Relaxed structures: Pnma SrIn2O4(100) on F-43m BP(111)B

2 cells of SrIn2O4(100) on 8 of BP(111)B, with [010] along [10-1]; the film is strained by −2.2% and −3.7% in the plane and +2.8% along its normal. The learned potential PET-MAD placed the film on the substrate, for up to three pairs of terminations. DFT then relaxed up to 6 Å on each side of the interface, with the rest of the substrate held and the rest of the film rigid, and the same atoms of each slab alone.

The interface (72 B, 32 In, 64 O, 72 P and 16 Sr atoms), relaxed in r2SCAN+rVV10:
256
Lattice="6.4021 0 0 0 11.0887 0 0 0 56" pbc="T T F"
B 0.001 0.061 6.744
B 1.553 2.755 6.743
B 4.847 2.751 6.743
B 3.202 5.605 6.744
B 1.646 8.295 6.743
B 4.754 8.299 6.743
P 1.666 0.895 6.922
P 4.736 0.891 6.923
P 6.401 3.779 6.919
P 1.534 6.435 6.923
P 4.867 6.44 6.922
P 3.2 9.323 6.919
P 3.201 3.703 6.974
P 0 9.247 6.974
B 1.612 0.921 8.962
B 4.798 0.921 8.963
B 0.004 3.706 8.961
B 3.204 3.699 9.015
B 1.597 6.466 8.963
B 4.813 6.466 8.962
B 0.003 9.243 9.015
B 3.205 9.25 8.961
P 0.004 1.849 9.607
P 3.204 1.844 9.622
P 1.598 4.625 9.622
P 4.81 4.624 9.621
P 0.003 7.388 9.622
P 3.205 7.394 9.607
P 1.609 10.169 9.621
P 4.799 10.17 9.622
B 0 1.848 11.58
B 3.201 1.848 11.58
B 1.601 4.62 11.58
B 4.802 4.62 11.58
B 0 7.393 11.58
B 3.201 7.393 11.58
B 1.601 10.165 11.58
B 4.802 10.165 11.58
P 0 0 12.233
P 3.201 0 12.233
P 1.601 2.772 12.233
P 4.802 2.772 12.233
P 0 5.544 12.233
P 3.201 5.544 12.233
P 1.601 8.316 12.233
P 4.802 8.316 12.233
B 0 0 14.193
B 3.201 0 14.193
B 1.601 2.772 14.193
B 4.802 2.772 14.193
B 0 5.544 14.193
B 3.201 5.544 14.193
B 1.601 8.316 14.193
B 4.802 8.316 14.193
P 1.601 0.924 14.847
P 4.802 0.924 14.847
P 0 3.696 14.847
P 3.201 3.696 14.847
P 1.601 6.468 14.847
P 4.802 6.468 14.847
P 0 9.241 14.847
P 3.201 9.241 14.847
B 1.601 0.924 16.807
B 4.802 0.924 16.807
B 0 3.696 16.807
B 3.201 3.696 16.807
B 1.601 6.468 16.807
B 4.802 6.468 16.807
B 0 9.241 16.807
B 3.201 9.241 16.807
P 0 1.848 17.46
P 3.201 1.848 17.46
P 1.601 4.62 17.46
P 4.802 4.62 17.46
P 0 7.393 17.46
P 3.201 7.393 17.46
P 1.601 10.165 17.46
P 4.802 10.165 17.46
B 0 1.848 19.421
B 3.201 1.848 19.421
B 1.601 4.62 19.421
B 4.802 4.62 19.421
B 0 7.393 19.421
B 3.201 7.393 19.421
B 1.601 10.165 19.421
B 4.802 10.165 19.421
P 0 0 20.074
P 3.201 0 20.074
P 1.601 2.772 20.074
P 4.802 2.772 20.074
P 0 5.544 20.074
P 3.201 5.544 20.074
P 1.601 8.316 20.074
P 4.802 8.316 20.074
B 0 0 22.034
B 3.201 0 22.034
B 1.601 2.772 22.034
B 4.802 2.772 22.034
B 0 5.544 22.034
B 3.201 5.544 22.034
B 1.601 8.316 22.034
B 4.802 8.316 22.034
P 1.601 0.924 22.688
P 4.802 0.924 22.688
P 0 3.696 22.688
P 3.201 3.696 22.688
P 1.601 6.468 22.688
P 4.802 6.468 22.688
P 0 9.241 22.688
P 3.201 9.241 22.688
B 1.603 0.919 24.64
B 4.802 0.925 24.649
B 4.793 6.462 24.648
B 0.006 9.237 24.644
B 3.203 9.233 24.647
B 0.002 3.693 24.654
B 3.203 3.704 24.652
B 1.586 6.467 24.661
P 0.006 1.845 25.294
P 3.197 1.861 25.281
P 1.597 4.621 25.321
P 4.81 4.619 25.317
P 3.188 7.385 25.301
P 6.382 7.393 25.309
P 1.608 10.152 25.307
P 4.811 10.155 25.29
B 6.381 1.847 27.241
B 3.225 1.876 27.218
B 1.589 4.619 27.324
B 4.806 4.57 27.306
B 3.139 7.387 27.263
B 6.385 7.405 27.28
B 1.606 10.12 27.279
B 4.815 10.16 27.251
P 3.215 0.028 27.797
P 0.026 0.003 27.882
P 1.598 2.744 27.906
P 3.216 5.544 27.893
P 6.38 5.574 27.918
P 4.73 8.301 27.91
P 4.807 2.731 28.001
P 1.56 8.279 28.023
B 1.388 2.669 29.869
B 4.543 8.455 29.883
In 3.615 0.411 30.213
In 3.603 5.499 30.419
O 5.084 9.581 30.401
In 0.379 10.976 30.419
O 0.663 3.632 30.518
In 0.447 5.978 30.497
O 2.2 9.981 30.544
O 1.757 1.6 30.667
O 3.524 3.442 30.775
O 4.006 7.597 30.814
O 5.203 1.069 31.375
In 5.298 3.106 31.832
O 5.287 5.266 31.929
O 0.454 7.587 31.854
O 2.123 5.494 32.058
In 2.074 8.849 32.245
In 2.118 3.369 32.321
In 5.309 8.86 32.453
O 0.466 10.288 32.665
O 3.674 10.013 32.968
O 0.464 2.655 33.42
O 3.678 2.563 33.523
Sr 2.082 0.525 33.935
Sr 5.26 0.616 33.895
Sr 3.71 6.033 33.938
Sr 0.474 6.055 33.878
O 2.087 8.005 34.348
O 5.278 7.964 34.41
O 2.082 4.64 35.151
O 5.282 4.652 35.212
In 0.478 3.217 35.613
In 3.679 3.217 35.613
O 0.478 10.778 35.62
O 3.679 10.778 35.62
In 0.48 8.684 35.742
In 3.681 8.684 35.742
O 2.079 1.978 36.208
O 5.28 1.978 36.208
O 0.478 6.79 36.682
O 3.679 6.79 36.682
In 2.078 0.085 37.147
In 5.279 0.085 37.147
In 2.078 5.552 37.278
In 5.279 5.552 37.278
O 2.079 9.081 37.269
O 5.28 9.081 37.269
O 0.478 4.119 37.665
O 3.68 4.119 37.665
O 0.478 0.668 38.54
O 3.679 0.668 38.54
Sr 2.079 2.698 38.941
Sr 5.28 2.698 38.941
Sr 0.479 8.243 39
Sr 3.68 8.243 39
O 2.078 6.214 39.399
O 5.279 6.214 39.399
O 2.079 9.665 40.276
O 5.28 9.665 40.276
In 0.478 0.009 40.663
In 3.679 0.009 40.663
O 0.478 3.537 40.671
O 3.679 3.537 40.671
In 0.477 5.631 40.794
In 3.678 5.631 40.794
O 2.078 1.248 41.257
O 5.279 1.248 41.257
O 0.478 7.524 41.733
O 3.679 7.524 41.733
In 2.079 3.141 42.197
In 5.28 3.141 42.197
O 2.078 5.234 42.321
O 5.279 5.234 42.321
In 2.079 8.763 42.327
In 5.28 8.763 42.327
O 0.478 10.195 42.715
O 3.679 10.195 42.715
O 0.478 2.557 43.591
O 3.679 2.557 43.591
Sr 2.078 0.528 43.992
Sr 5.279 0.528 43.992
Sr 0.477 6.071 44.051
Sr 3.678 6.071 44.051
O 2.081 8.122 44.434
O 5.282 8.122 44.434
O 2.078 4.634 45.333
O 5.279 4.634 45.333
In 0.477 3.217 45.686
In 3.678 3.217 45.686
O 0.479 10.756 45.723
O 3.68 10.756 45.723
In 0.482 8.676 45.843
In 3.683 8.676 45.843
O 2.078 1.968 46.272
O 5.279 1.968 46.272
O 0.478 6.754 46.624
O 3.679 6.754 46.624
In 2.078 0.068 47.251
In 5.279 0.068 47.251
In 2.079 5.574 47.376
In 5.28 5.574 47.376
O 2.08 9.07 47.442
O 5.282 9.07 47.442
O 0.477 4.053 47.766
O 3.678 4.053 47.766
O 0.477 0.817 48.558
O 3.678 0.817 48.558
Sr 2.078 2.639 48.837
Sr 5.279 2.639 48.837
Sr 0.481 7.976 49.078
Sr 3.682 7.976 49.078
O 2.086 6.385 49.276
O 5.287 6.385 49.276

The strained slab of Pnma SrIn2O4(100) alone (32 In, 64 O and 16 Sr atoms), relaxed in r2SCAN+rVV10:
112
Lattice="6.4021 0 0 0 11.0887 0 0 0 33.6" pbc="T T F"
O 2.069 9.7 7.282
O 5.27 9.699 7.281
O 0.468 3.658 7.598
O 3.669 3.658 7.598
In 0.468 10.974 7.711
In 3.67 10.974 7.711
In 0.469 5.591 8.042
In 3.67 5.591 8.042
O 2.069 1.131 8.309
O 5.27 1.131 8.309
O 0.469 7.446 8.731
O 3.67 7.446 8.731
In 2.069 3.056 9.011
In 5.27 3.057 9.011
In 2.069 8.739 9.246
In 5.27 8.739 9.246
O 2.069 5.195 9.404
O 5.27 5.195 9.404
O 0.469 10.101 9.757
O 3.67 10.101 9.757
O 0.468 2.555 10.509
O 3.669 2.555 10.509
Sr 2.069 0.528 10.952
Sr 5.27 0.528 10.952
Sr 0.468 6.056 11.14
Sr 3.669 6.056 11.14
O 2.07 8.04 11.409
O 5.271 8.04 11.409
O 2.069 4.631 12.322
O 5.27 4.631 12.322
In 0.468 3.196 12.668
In 3.669 3.196 12.668
O 0.469 10.757 12.675
O 3.67 10.757 12.675
In 0.47 8.663 12.797
In 3.671 8.663 12.797
O 2.069 1.958 13.263
O 5.27 1.958 13.263
O 0.468 6.769 13.737
O 3.669 6.769 13.737
In 2.068 0.064 14.202
In 5.269 0.064 14.202
In 2.068 5.531 14.333
In 5.27 5.531 14.333
O 2.07 9.06 14.324
O 5.271 9.06 14.324
O 0.469 4.099 14.72
O 3.67 4.099 14.72
O 0.468 0.648 15.595
O 3.669 0.648 15.595
Sr 2.069 2.677 15.996
Sr 5.27 2.677 15.996
Sr 0.469 8.222 16.055
Sr 3.67 8.222 16.055
O 2.068 6.193 16.454
O 5.269 6.193 16.454
O 2.069 9.644 17.331
O 5.27 9.644 17.331
O 0.468 3.516 17.726
O 3.669 3.516 17.726
In 0.469 11.077 17.718
In 3.67 11.077 17.718
In 0.467 5.611 17.849
In 3.668 5.611 17.849
O 2.068 1.228 18.311
O 5.269 1.228 18.311
O 0.469 7.504 18.788
O 3.67 7.504 18.788
In 2.069 3.121 19.252
In 5.27 3.121 19.252
O 2.068 5.213 19.376
O 5.269 5.213 19.376
In 2.069 8.742 19.382
In 5.27 8.742 19.382
O 0.468 10.175 19.77
O 3.669 10.175 19.77
O 0.468 2.536 20.646
O 3.669 2.536 20.646
Sr 2.068 0.507 21.047
Sr 5.269 0.507 21.047
Sr 0.467 6.051 21.107
Sr 3.668 6.051 21.107
O 2.071 8.102 21.489
O 5.272 8.102 21.489
O 2.068 4.613 22.388
O 5.269 4.613 22.388
In 0.467 3.196 22.741
In 3.668 3.196 22.741
O 0.469 10.736 22.778
O 3.67 10.736 22.778
In 0.472 8.655 22.898
In 3.673 8.655 22.898
O 2.068 1.948 23.327
O 5.269 1.948 23.327
O 0.468 6.734 23.679
O 3.669 6.734 23.679
In 2.068 0.047 24.306
In 5.269 0.047 24.306
In 2.069 5.553 24.431
In 5.27 5.553 24.431
O 2.071 9.049 24.497
O 5.272 9.049 24.497
O 0.468 4.033 24.821
O 3.669 4.033 24.821
O 0.467 0.796 25.613
O 3.668 0.796 25.613
Sr 2.068 2.618 25.893
Sr 5.269 2.618 25.893
Sr 0.472 7.955 26.133
Sr 3.673 7.955 26.133
O 2.076 6.364 26.331
O 5.277 6.364 26.331

The interface (72 B, 32 In, 64 O, 72 P and 16 Sr atoms), relaxed in r2SCAN+rVV10:
256
Lattice="6.4021 0 0 0 11.0887 0 0 0 56" pbc="T T F"
B 0.001 0.061 6.61
B 1.553 2.755 6.609
B 4.847 2.751 6.609
B 3.202 5.605 6.61
B 1.646 8.295 6.609
B 4.754 8.299 6.609
P 1.666 0.895 6.788
P 4.736 0.891 6.789
P 3.201 3.703 6.84
P 6.401 3.779 6.785
P 1.534 6.435 6.789
P 4.867 6.44 6.788
P 0 9.247 6.84
P 3.2 9.323 6.785
B 1.612 0.921 8.829
B 4.798 0.921 8.829
B 0.004 3.706 8.827
B 1.597 6.466 8.829
B 4.813 6.466 8.829
B 3.205 9.25 8.827
B 3.204 3.699 8.881
B 0.003 9.243 8.881
P 0.004 1.849 9.473
P 3.204 1.844 9.489
P 1.598 4.625 9.489
P 4.81 4.624 9.488
P 0.003 7.388 9.489
P 3.205 7.394 9.473
P 1.609 10.169 9.488
P 4.799 10.17 9.489
B 0 1.848 11.446
B 3.201 1.848 11.446
B 1.601 4.62 11.446
B 4.802 4.62 11.446
B 0 7.393 11.446
B 3.201 7.393 11.446
B 1.601 10.165 11.446
B 4.802 10.165 11.446
P 0 0 12.099
P 3.201 0 12.099
P 1.601 2.772 12.099
P 4.802 2.772 12.099
P 0 5.544 12.099
P 3.201 5.544 12.099
P 1.601 8.316 12.099
P 4.802 8.316 12.099
B 0 0 14.06
B 3.201 0 14.06
B 1.601 2.772 14.06
B 4.802 2.772 14.06
B 0 5.544 14.06
B 3.201 5.544 14.06
B 1.601 8.316 14.06
B 4.802 8.316 14.06
P 1.601 0.924 14.713
P 4.802 0.924 14.713
P 0 3.696 14.713
P 3.201 3.696 14.713
P 1.601 6.468 14.713
P 4.802 6.468 14.713
P 0 9.241 14.713
P 3.201 9.241 14.713
B 1.601 0.924 16.673
B 4.802 0.924 16.673
B 0 3.696 16.673
B 3.201 3.696 16.673
B 1.601 6.468 16.673
B 4.802 6.468 16.673
B 0 9.241 16.673
B 3.201 9.241 16.673
P 0 1.848 17.327
P 3.201 1.848 17.327
P 1.601 4.62 17.327
P 4.802 4.62 17.327
P 0 7.393 17.327
P 3.201 7.393 17.327
P 1.601 10.165 17.327
P 4.802 10.165 17.327
B 0 1.848 19.287
B 3.201 1.848 19.287
B 1.601 4.62 19.287
B 4.802 4.62 19.287
B 0 7.393 19.287
B 3.201 7.393 19.287
B 1.601 10.165 19.287
B 4.802 10.165 19.287
P 0 0 19.94
P 3.201 0 19.94
P 1.601 2.772 19.94
P 4.802 2.772 19.94
P 0 5.544 19.94
P 3.201 5.544 19.94
P 1.601 8.316 19.94
P 4.802 8.316 19.94
B 0 0 21.901
B 3.201 0 21.901
B 1.601 2.772 21.901
B 4.802 2.772 21.901
B 0 5.544 21.901
B 3.201 5.544 21.901
B 1.601 8.316 21.901
B 4.802 8.316 21.901
P 1.601 0.924 22.554
P 4.802 0.924 22.554
P 0 3.696 22.554
P 3.201 3.696 22.554
P 1.601 6.468 22.554
P 4.802 6.468 22.554
P 0 9.241 22.554
P 3.201 9.241 22.554
B 1.609 0.924 24.511
B 4.81 0.925 24.535
B 3.219 3.69 24.503
B 6.398 3.689 24.506
B 1.606 6.484 24.503
B 4.808 6.462 24.518
B 0.005 9.245 24.524
B 3.206 9.242 24.532
P 1.608 4.626 25.062
P 0.021 1.852 25.186
P 3.202 1.852 25.177
P 4.808 4.622 25.191
P 0 7.386 25.175
P 3.215 7.376 25.189
P 1.605 10.172 25.183
P 4.808 10.165 25.195
B 1.609 4.625 26.948
B 3.241 1.833 27.146
B 0.042 7.402 27.147
B 1.608 10.194 27.134
B 6.401 1.83 27.166
B 4.823 4.58 27.202
B 3.186 7.398 27.181
B 4.808 10.208 27.161
P 1.63 2.846 27.708
P 0.097 5.506 27.761
P 3.139 5.469 27.771
P 4.824 8.32 27.79
P 1.61 8.365 27.785
P 3.189 0 27.862
P 4.821 2.734 27.871
P 0.023 11.082 27.871
B 1.804 3.962 29.397
B 4.866 8.617 29.762
Sr 4.889 5.75 30.208
Sr 1.688 7.219 30.442
O 6.062 8.589 30.39
O 3.666 8.666 30.381
Sr 3.371 1.442 30.484
Sr 0.091 1.5 30.464
O 1.792 3.609 30.699
O 4.944 3.483 31.171
O 1.714 0.025 31.749
O 4.929 0.085 31.792
O 0.108 6.086 32.145
O 3.326 6.089 32.15
In 0.077 9.669 32.235
In 3.35 9.668 32.258
In 0.087 4.039 32.531
In 3.367 4.031 32.52
O 1.708 8.439 32.762
O 4.919 8.585 33.147
O 0.151 2.145 33.314
O 3.302 2.138 33.307
In 1.724 6.568 33.72
In 4.924 6.612 33.689
In 1.723 0.895 33.907
In 4.928 0.916 33.904
O 1.728 4.452 33.89
O 4.925 4.51 33.99
O 0.136 10.593 34.273
O 3.311 10.595 34.277
O 0.147 7.109 35.133
O 3.301 7.112 35.133
Sr 1.723 9.145 35.583
Sr 4.926 9.151 35.592
Sr 0.128 3.618 35.698
Sr 3.325 3.618 35.695
O 1.725 1.589 36.02
O 4.926 1.589 36.02
O 1.726 5.04 36.897
O 4.927 5.04 36.897
In 0.125 6.473 37.284
In 3.326 6.473 37.284
O 0.125 10.001 37.292
O 3.326 10.001 37.292
In 0.124 1.006 37.415
In 3.325 1.006 37.415
O 1.725 7.712 37.877
O 4.926 7.712 37.877
O 0.125 2.899 38.354
O 3.326 2.899 38.354
In 1.726 9.605 38.818
In 4.927 9.605 38.818
O 1.725 0.609 38.941
O 4.926 0.609 38.941
In 1.726 4.138 38.948
In 4.927 4.138 38.948
O 0.124 5.57 39.336
O 3.325 5.57 39.336
O 0.125 9.021 40.212
O 3.326 9.021 40.212
Sr 1.725 6.992 40.613
Sr 4.926 6.992 40.613
Sr 0.124 1.446 40.672
Sr 3.325 1.446 40.672
O 1.726 3.476 41.072
O 4.928 3.476 41.072
O 1.725 0.024 41.949
O 4.926 0.024 41.949
O 0.125 6.153 42.344
O 3.326 6.153 42.344
In 0.125 9.681 42.337
In 3.326 9.681 42.337
In 0.126 4.059 42.466
In 3.328 4.059 42.466
O 1.726 8.442 42.932
O 4.927 8.442 42.932
O 0.125 2.165 43.406
O 3.326 2.165 43.406
In 1.725 6.548 43.871
In 4.926 6.548 43.871
In 1.725 0.927 44.002
In 4.926 0.927 44.002
O 1.726 4.456 43.992
O 4.927 4.456 43.992
O 0.125 10.579 44.341
O 3.326 10.579 44.341
O 0.125 7.168 45.252
O 3.326 7.168 45.252
Sr 1.726 9.153 45.537
Sr 4.927 9.153 45.537
Sr 0.125 3.599 45.717
Sr 3.326 3.599 45.717
O 1.726 1.563 46.148
O 4.926 1.563 46.148
O 1.726 5.117 46.909
O 4.926 5.117 46.909
O 0.124 10.014 47.267
O 3.325 10.014 47.267
In 0.125 6.471 47.427
In 3.326 6.471 47.427
In 0.125 1.064 47.652
In 3.326 1.064 47.652
O 1.725 7.771 47.927
O 4.926 7.771 47.927
O 0.124 2.998 48.342
O 3.325 2.998 48.342
In 1.725 9.62 48.643
In 4.926 9.62 48.643
In 1.726 4.236 48.958
In 4.926 4.236 48.958
O 1.725 0.471 49.064
O 4.926 0.471 49.064
O 0.126 5.511 49.399
O 3.327 5.511 49.399

The strained slab of Pnma SrIn2O4(100) alone (32 In, 64 O and 16 Sr atoms), relaxed in r2SCAN+rVV10:
112
Lattice="6.4021 0 0 0 11.0887 0 0 0 33.6" pbc="T T F"
O 0.159 8.859 7.256
O 3.36 8.859 7.256
Sr 1.759 7.263 7.493
Sr 4.96 7.263 7.494
Sr 0.157 1.5 7.725
Sr 3.358 1.5 7.725
O 1.758 3.346 7.967
O 4.959 3.346 7.968
O 1.758 0.091 8.777
O 4.959 0.091 8.777
O 0.158 6.164 9.105
O 3.359 6.164 9.105
In 0.158 9.664 9.165
In 3.359 9.664 9.165
In 0.157 4.078 9.293
In 3.358 4.078 9.293
O 1.758 8.474 9.9
O 4.959 8.474 9.9
O 0.157 2.172 10.252
O 3.358 2.172 10.253
In 1.758 6.557 10.7
In 4.959 6.557 10.7
O 1.758 4.476 10.816
O 4.959 4.476 10.815
In 1.758 0.93 10.868
In 4.959 0.93 10.868
O 0.157 10.593 11.21
O 3.358 10.594 11.21
O 0.158 7.117 12.102
O 3.359 7.117 12.102
Sr 1.757 9.156 12.495
Sr 4.958 9.156 12.496
Sr 0.157 3.638 12.553
Sr 3.358 3.638 12.553
O 1.757 1.596 12.955
O 4.958 1.596 12.955
O 1.758 5.047 13.831
O 4.959 5.047 13.831
In 0.157 6.479 14.219
In 3.358 6.479 14.219
O 0.157 10.008 14.227
O 3.358 10.008 14.227
In 0.156 1.013 14.349
In 3.357 1.013 14.349
O 1.757 7.719 14.812
O 4.958 7.719 14.812
O 0.158 2.906 15.288
O 3.359 2.906 15.288
In 1.758 9.612 15.753
In 4.959 9.612 15.753
O 1.757 0.616 15.876
O 4.958 0.616 15.876
In 1.758 4.145 15.883
In 4.959 4.145 15.883
O 0.157 5.577 16.271
O 3.358 5.577 16.271
O 0.157 9.028 17.146
O 3.358 9.028 17.146
Sr 1.757 6.999 17.547
Sr 4.958 6.999 17.547
Sr 0.156 1.453 17.607
Sr 3.357 1.453 17.607
O 1.759 3.483 18.007
O 4.96 3.483 18.007
O 1.757 0.031 18.883
O 4.958 0.031 18.883
O 0.157 6.16 19.279
O 3.358 6.16 19.279
In 0.157 9.688 19.271
In 3.358 9.688 19.271
In 0.159 4.066 19.401
In 3.36 4.066 19.401
O 1.758 8.449 19.866
O 4.959 8.449 19.866
O 0.157 2.172 20.341
O 3.358 2.172 20.341
In 1.757 6.555 20.806
In 4.958 6.555 20.806
In 1.757 0.934 20.936
In 4.958 0.934 20.936
O 1.758 4.463 20.927
O 4.959 4.463 20.927
O 0.157 10.586 21.276
O 3.358 10.586 21.276
O 0.157 7.175 22.187
O 3.358 7.175 22.187
Sr 1.758 9.159 22.472
Sr 4.959 9.159 22.472
Sr 0.157 3.606 22.652
Sr 3.358 3.606 22.652
O 1.758 1.57 23.082
O 4.959 1.57 23.082
O 1.758 5.123 23.844
O 4.959 5.123 23.844
O 0.157 10.021 24.201
O 3.358 10.021 24.201
In 0.157 6.478 24.362
In 3.358 6.478 24.362
In 0.157 1.07 24.587
In 3.358 1.07 24.587
O 1.757 7.778 24.862
O 4.958 7.778 24.862
O 0.156 3.005 25.276
O 3.357 3.005 25.276
In 1.757 9.627 25.578
In 4.958 9.627 25.578
In 1.758 4.242 25.893
In 4.959 4.242 25.893
O 1.757 0.478 25.999
O 4.958 0.478 25.999
O 0.158 5.518 26.334
O 3.359 5.518 26.334

The interface (72 B, 32 In, 64 O, 72 P and 16 Sr atoms), relaxed in r2SCAN+rVV10:
256
Lattice="6.4021 0 0 0 11.0887 0 0 0 57.6" pbc="T T F"
P 1.602 4.63 6.737
P 4.803 10.175 6.737
B 4.812 0.741 8.109
B 0.168 3.811 8.11
B 3.041 3.795 8.11
B 1.611 6.285 8.109
B 6.242 9.34 8.11
B 3.369 9.355 8.11
B 1.608 0.942 8.388
B 4.809 6.486 8.388
P 3.224 1.863 8.592
P 6.396 1.873 8.595
P 4.806 4.618 8.587
P 0.023 7.407 8.592
P 3.195 7.417 8.595
P 1.604 10.162 8.587
P 1.609 4.624 9.108
P 4.81 10.168 9.108
B 6.396 1.842 10.698
B 3.206 1.867 10.695
B 4.808 4.613 10.682
B 0.005 7.411 10.695
B 3.195 7.386 10.698
B 1.607 10.157 10.682
B 1.591 4.623 10.965
B 4.792 10.168 10.965
P 3.176 0.03 11.399
P 1.596 2.757 11.407
P 4.804 2.775 11.358
P 3.227 5.539 11.4
P 6.377 5.574 11.399
P 1.603 8.319 11.358
P 4.797 8.302 11.407
P 0.026 11.084 11.4
B 0 0 13.357
B 3.201 0 13.357
B 1.601 2.772 13.357
B 4.802 2.772 13.357
B 0 5.544 13.357
B 3.201 5.544 13.357
B 1.601 8.316 13.357
B 4.802 8.316 13.357
P 1.601 0.924 14.01
P 4.802 0.924 14.01
P 0 3.696 14.01
P 3.201 3.696 14.01
P 1.601 6.468 14.01
P 4.802 6.468 14.01
P 0 9.241 14.01
P 3.201 9.241 14.01
B 1.601 0.924 15.97
B 4.802 0.924 15.97
B 0 3.696 15.97
B 3.201 3.696 15.97
B 1.601 6.468 15.97
B 4.802 6.468 15.97
B 0 9.241 15.97
B 3.201 9.241 15.97
P 0 1.848 16.624
P 3.201 1.848 16.624
P 1.601 4.62 16.624
P 4.802 4.62 16.624
P 0 7.393 16.624
P 3.201 7.393 16.624
P 1.601 10.165 16.624
P 4.802 10.165 16.624
B 0 1.848 18.584
B 3.201 1.848 18.584
B 1.601 4.62 18.584
B 4.802 4.62 18.584
B 0 7.393 18.584
B 3.201 7.393 18.584
B 1.601 10.165 18.584
B 4.802 10.165 18.584
P 0 0 19.238
P 3.201 0 19.238
P 1.601 2.772 19.238
P 4.802 2.772 19.238
P 0 5.544 19.238
P 3.201 5.544 19.238
P 1.601 8.316 19.238
P 4.802 8.316 19.238
B 0 0 21.198
B 3.201 0 21.198
B 1.601 2.772 21.198
B 4.802 2.772 21.198
B 0 5.544 21.198
B 3.201 5.544 21.198
B 1.601 8.316 21.198
B 4.802 8.316 21.198
P 1.601 0.924 21.851
P 4.802 0.924 21.851
P 0 3.696 21.851
P 3.201 3.696 21.851
P 1.601 6.468 21.851
P 4.802 6.468 21.851
P 0 9.241 21.851
P 3.201 9.241 21.851
B 1.601 0.924 23.811
B 4.802 0.924 23.811
B 0 3.696 23.811
B 3.201 3.696 23.811
B 1.601 6.468 23.811
B 4.802 6.468 23.811
B 0 9.241 23.811
B 3.201 9.241 23.811
P 0 1.848 24.465
P 3.201 1.848 24.465
P 1.601 4.62 24.465
P 4.802 4.62 24.465
P 0 7.393 24.465
P 3.201 7.393 24.465
P 1.601 10.165 24.465
P 4.802 10.165 24.465
B 3.204 1.846 26.33
B 0.002 7.394 26.32
B 6.385 1.839 26.485
B 1.605 4.624 26.461
B 4.806 4.628 26.473
B 3.205 7.388 26.469
B 1.599 10.171 26.483
B 4.801 10.162 26.487
P 1.627 2.747 27.039
P 3.202 0.051 27.111
P 4.749 2.766 27.105
P 3.206 5.537 27.135
P 0.013 5.594 27.084
P 1.566 8.297 27.056
P 4.844 8.29 27.085
P 6.395 11.078 27.166
B 2.149 2.428 28.858
B 0.032 6.25 28.923
B 5.407 7.938 28.914
B 1.022 7.966 28.872
B 3.182 0.754 28.961
B 4.167 2.444 28.965
B 3.205 5.556 29.112
B 6.372 11.068 29.178
P 3.051 3.753 29.844
P 1.514 0.943 29.871
P 4.828 0.925 29.935
P 4.802 6.39 29.88
P 1.68 6.476 29.866
P 0.028 9.234 29.867
O 2.657 3.63 31.379
O 0.147 9.005 31.446
O 3.479 8.846 31.872
O 5.237 3.94 32.234
In 4.997 7.39 32.222
In 1.904 7.495 32.202
In 1.93 1.675 32.259
In 5.146 1.862 32.31
O 0.29 6.411 33.012
O 3.407 6.293 33.082
O 1.899 0 33.44
O 5.149 0.09 33.438
O 0.47 2.331 33.64
In 3.594 4.351 33.574
O 3.461 2.264 33.671
In 0.279 4.443 33.665
In 3.526 9.826 33.758
In 0.291 9.864 33.921
O 1.842 8.444 34.219
O 5.138 8.431 34.208
O 1.918 4.816 35.016
O 5.111 4.898 35.103
Sr 0.3 6.964 35.507
Sr 3.491 6.966 35.483
Sr 1.924 1.446 35.553
Sr 5.111 1.44 35.564
O 0.305 10.55 35.996
O 3.516 10.5 35.95
O 0.308 2.837 36.809
O 3.511 2.838 36.814
In 1.906 4.276 37.2
In 5.107 4.276 37.2
O 1.907 7.804 37.207
O 5.108 7.804 37.207
In 1.908 9.898 37.329
In 5.109 9.898 37.329
O 0.307 5.515 37.795
O 3.508 5.515 37.795
O 1.907 0.703 38.27
O 5.107 0.703 38.27
In 0.306 7.409 38.734
In 3.507 7.409 38.734
In 0.306 1.941 38.865
In 3.507 1.941 38.865
O 0.307 9.501 38.856
O 3.508 9.501 38.856
O 1.907 3.374 39.252
O 5.108 3.374 39.252
O 1.907 6.825 40.127
O 5.108 6.825 40.127
Sr 0.307 4.795 40.529
Sr 3.508 4.795 40.529
Sr 1.908 10.339 40.587
Sr 5.109 10.339 40.587
O 0.305 1.28 40.987
O 3.506 1.28 40.987
O 0.307 8.917 41.863
O 3.508 8.917 41.863
O 1.907 3.956 42.258
O 5.108 3.956 42.258
In 1.907 7.484 42.251
In 5.108 7.484 42.251
In 1.905 1.862 42.381
In 5.106 1.862 42.381
O 0.306 6.245 42.844
O 3.507 6.245 42.844
O 1.907 11.058 43.32
O 5.108 11.058 43.32
In 0.307 4.352 43.784
In 3.508 4.352 43.784
O 0.306 2.259 43.908
O 3.507 2.259 43.908
In 0.306 9.819 43.914
In 3.507 9.819 43.914
O 1.906 8.387 44.303
O 5.107 8.387 44.303
O 1.907 4.936 45.178
O 5.108 4.936 45.178
Sr 1.906 1.422 45.639
Sr 5.107 1.422 45.639
Sr 0.306 6.965 45.579
Sr 3.507 6.965 45.579
O 0.308 10.46 46.021
O 3.509 10.46 46.021
O 0.305 2.859 46.92
O 3.506 2.859 46.92
In 1.906 4.276 47.273
In 5.107 4.276 47.273
O 1.908 7.825 47.31
O 5.109 7.825 47.31
In 1.91 9.906 47.431
In 5.112 9.906 47.431
O 0.306 5.525 47.859
O 3.507 5.525 47.859
O 1.906 0.739 48.212
O 5.107 0.739 48.212
In 0.305 7.425 48.838
In 3.506 7.425 48.838
In 0.306 1.919 48.964
In 3.507 1.919 48.964
O 0.308 9.512 49.03
O 3.509 9.512 49.03
O 1.906 3.44 49.353
O 5.107 3.44 49.353
O 1.905 6.676 50.146
O 5.106 6.676 50.146
Sr 0.306 4.854 50.425
Sr 3.507 4.854 50.425
Sr 1.91 10.606 50.665
Sr 5.111 10.606 50.665
O 0.314 1.108 50.864
O 3.515 1.108 50.864
